Relaxed surfaces of H3Mo2Re2 (P-3m1)

Miller indices refer to the conventional cell with roughly a = 2.9 Å, c = 9.2 Å. A slab's termination, or an adsorbate's site, needn't be the most stable one. Unless it was free, the lattice is the bulk crystal's, which may come from another functional.

A (0001) slab (12 H, 8 Mo and 8 Re atoms), relaxed in r2SCAN with the first 16 atoms held:
28
Lattice="2.8735 0 0 0 4.977 0 0 0 32.9613" pbc="T T F"
H 0 0 12.081
H 1.437 2.489 12.081
Re 1.437 0.83 13.233
Re 0 3.318 13.233
Re 0 1.659 15.329
Re 1.437 4.148 15.329
H 0 0 16.481
H 1.437 2.489 16.481
Mo 1.437 0.83 17.707
Mo 0 3.318 17.707
H 0 0 18.876
H 1.437 2.489 18.876
Mo 0 1.659 20.045
Mo 1.437 4.148 20.045
H 0 0 21.272
H 1.437 2.489 21.272
H 0 0.004 7.544
Mo 1.437 0.858 8.535
Mo 0 3.295 8.573
H 0 0.026 9.717
H 1.437 2.467 9.669
Mo 0 1.66 10.845
Mo 1.437 4.143 10.828
Re 1.437 0.828 22.458
Re 0 3.32 22.491
Re 0 1.587 24.523
Re 1.437 4.214 24.495
H 1.437 2.496 25.395

A (0001) slab (6 H, 4 Mo and 4 Re atoms), relaxed in r2SCAN with the first 7 atoms held:
14
Lattice="2.8735 0 0 -1.4367 2.4885 0 0 0 31.7924" pbc="T T F"
Re 0 1.659 12.933
H 0 0 14.085
Mo 1.437 0.83 15.312
H 0 0 16.481
Mo 0 1.659 17.65
H 0 0 18.876
Re 1.437 0.83 20.028
H 0 0 7.481
Mo 0 1.659 8.5
H 0 0 9.737
Re 1.437 0.83 10.793
Re 0 1.659 22.169
H 0 0 23.285
Mo 1.437 0.83 24.418

A (10-10) slab (30 H, 20 Mo and 20 Re atoms), relaxed in r2SCAN:
70
Lattice="2.8735 0 0 0 18.3813 0 0 0 27.0225" pbc="T T F"
H 0 5.975 7.106
H 0 9.428 7.34
H 0 15.61 7.354
Mo 1.437 1.264 8.177
Re 1.437 5.606 8.236
Mo 1.437 10.43 8.159
Re 1.437 14.834 8.293
Mo 0 8.026 8.9
Mo 0 17.255 8.897
Re 0 12.766 9.03
Re 0 3.566 9.053
H 1.437 0.03 9.632
H 1.437 6.871 9.631
H 1.437 9.202 9.618
H 1.437 16.128 9.635
H 1.437 2.394 9.729
H 1.437 11.586 9.696
Mo 0 1.134 10.58
Re 0 5.647 10.633
Mo 0 10.313 10.568
Re 0 14.835 10.636
Mo 1.437 8.024 11.389
Re 1.437 12.737 11.443
Mo 1.437 17.229 11.399
Re 1.437 3.543 11.45
H 0 2.374 12.282
H 0 6.813 12.272
H 0 9.175 12.258
H 0 11.559 12.271
H 0 16.009 12.285
H 0 18.375 12.277
Mo 1.437 1.165 13.1
Re 1.437 5.649 13.101
Mo 1.437 10.352 13.091
Re 1.437 14.841 13.112
Re 0 3.542 13.921
Mo 0 8.026 13.922
Re 0 12.731 13.91
Mo 0 17.22 13.931
H 1.437 6.817 14.74
H 1.437 9.197 14.745
H 1.437 11.563 14.738
H 1.437 0.016 14.764
H 1.437 2.378 14.75
H 1.437 16.013 14.751
Mo 0 1.167 15.633
Re 0 5.648 15.572
Mo 0 10.343 15.623
Re 0 14.835 15.58
Re 1.437 3.544 16.39
Mo 1.437 8.057 16.443
Re 1.437 12.737 16.387
Mo 1.437 17.259 16.454
H 0 6.796 17.294
H 0 15.986 17.327
H 0 2.32 17.391
H 0 9.161 17.391
H 0 11.444 17.387
H 0 18.37 17.405
Re 1.437 5.624 17.97
Re 1.437 14.806 17.993
Mo 1.437 1.165 18.123
Mo 1.437 10.317 18.126
Re 0 12.738 18.73
Re 0 3.585 18.786
Mo 0 7.927 18.845
Mo 0 17.142 18.864
H 1.437 11.962 19.668
H 1.437 18.144 19.682
H 1.437 3.216 19.917

A (10-12) slab (30 H, 20 Mo and 20 Re atoms), relaxed in r2SCAN:
70
Lattice="2.8735 0 0 0 20.9035 0 0 0 25.5212" pbc="T T F"
H 0 2.916 7.4
H 0 20.872 7.477
H 0 12.705 7.737
H 1.437 17.404 7.81
H 1.437 6.985 7.851
Mo 0 8.562 8.218
Mo 0 18.929 8.219
Re 1.437 3.546 8.385
Re 1.437 13.942 8.399
Mo 1.437 0.614 8.639
Mo 1.437 11.23 8.596
Re 0 5.781 8.664
Re 0 16.198 8.659
H 1.437 9.347 9.252
H 1.437 19.684 9.32
Re 0 2.316 10.39
Mo 1.437 7.46 10.376
Mo 1.437 17.881 10.38
H 1.437 11.336 10.543
Re 0 12.757 10.473
H 1.437 0.945 10.596
H 0 6.029 10.562
H 0 16.466 10.569
Re 1.437 4.56 10.724
Mo 0 9.898 10.702
Re 1.437 14.992 10.711
Mo 0 20.344 10.727
H 0 8.091 11.684
H 0 18.519 11.69
Re 1.437 1.137 12.596
Mo 0 6.269 12.571
Re 1.437 11.589 12.592
Mo 0 16.694 12.587
H 1.437 4.779 12.751
H 0 10.198 12.768
H 1.437 15.232 12.754
H 0 20.651 12.77
Re 0 3.39 12.925
Mo 1.437 8.736 12.934
Re 0 13.842 12.93
Mo 1.437 19.161 12.95
H 1.437 6.912 13.831
H 1.437 17.339 13.837
Mo 1.437 5.086 14.794
Re 0 10.439 14.81
Mo 1.437 15.532 14.819
Re 0 20.87 14.797
H 0 3.582 14.925
H 1.437 8.965 14.953
Re 1.437 12.673 15.048
H 0 14.094 14.978
H 1.437 19.402 14.959
Re 1.437 2.211 15.131
Mo 0 7.549 15.141
Mo 0 17.97 15.145
H 0 5.746 16.201
H 0 16.083 16.269
Mo 0 3.913 16.882
Re 1.437 9.232 16.863
Mo 0 14.2 16.925
Re 1.437 19.649 16.857
Re 0 0.981 17.137
Re 0 11.489 17.122
Mo 1.437 6.501 17.302
Mo 1.437 16.868 17.303
H 0 8.026 17.711
H 0 18.445 17.67
H 1.437 12.726 17.784
H 1.437 4.558 18.045
H 1.437 1.611 18.121

A (10-11) slab (15 H, 10 Mo and 10 Re atoms), relaxed in r2SCAN with the first 12 atoms held:
35
Lattice="2.8735 0 0 1.4367 9.5216 0 0 0 26.7165" pbc="T T F"
H 1.437 5.909 11.468
Re 2.873 4.58 11.968
H 1.437 8.221 12.094
Re 1.437 2.34 12.22
H 2.873 1.012 12.72
Mo 2.873 9.132 13.2
Mo 1.437 6.659 13.39
H 2.873 5.258 13.87
Re 1.437 3.93 14.37
H 2.873 7.57 14.496
Re 2.873 1.69 14.622
H 1.437 0.361 15.122
H 1.437 9.502 7.492
H 2.874 2.165 8.073
Mo 1.437 0.909 8.439
H 2.874 6.286 8.642
Mo 1.437 7.864 8.663
H 2.873 8.852 9.545
Re 1.437 5.269 9.682
Re 2.874 2.978 9.856
H 1.437 1.697 10.229
Mo 2.873 0.23 10.749
Mo 2.873 7.309 10.995
Mo 1.436 8.45 15.64
Mo 2.874 6.018 15.84
H 1.437 4.654 16.328
Re 2.873 3.296 16.726
Re 1.437 1.072 17.012
H 1.437 6.898 17.032
H 1.437 9.092 17.615
Mo 2.873 7.842 18.09
Mo 1.437 5.288 18.232
Re 1.436 2.658 18.992
Re 2.873 0.484 19.227
H 2.872 3.932 19.471
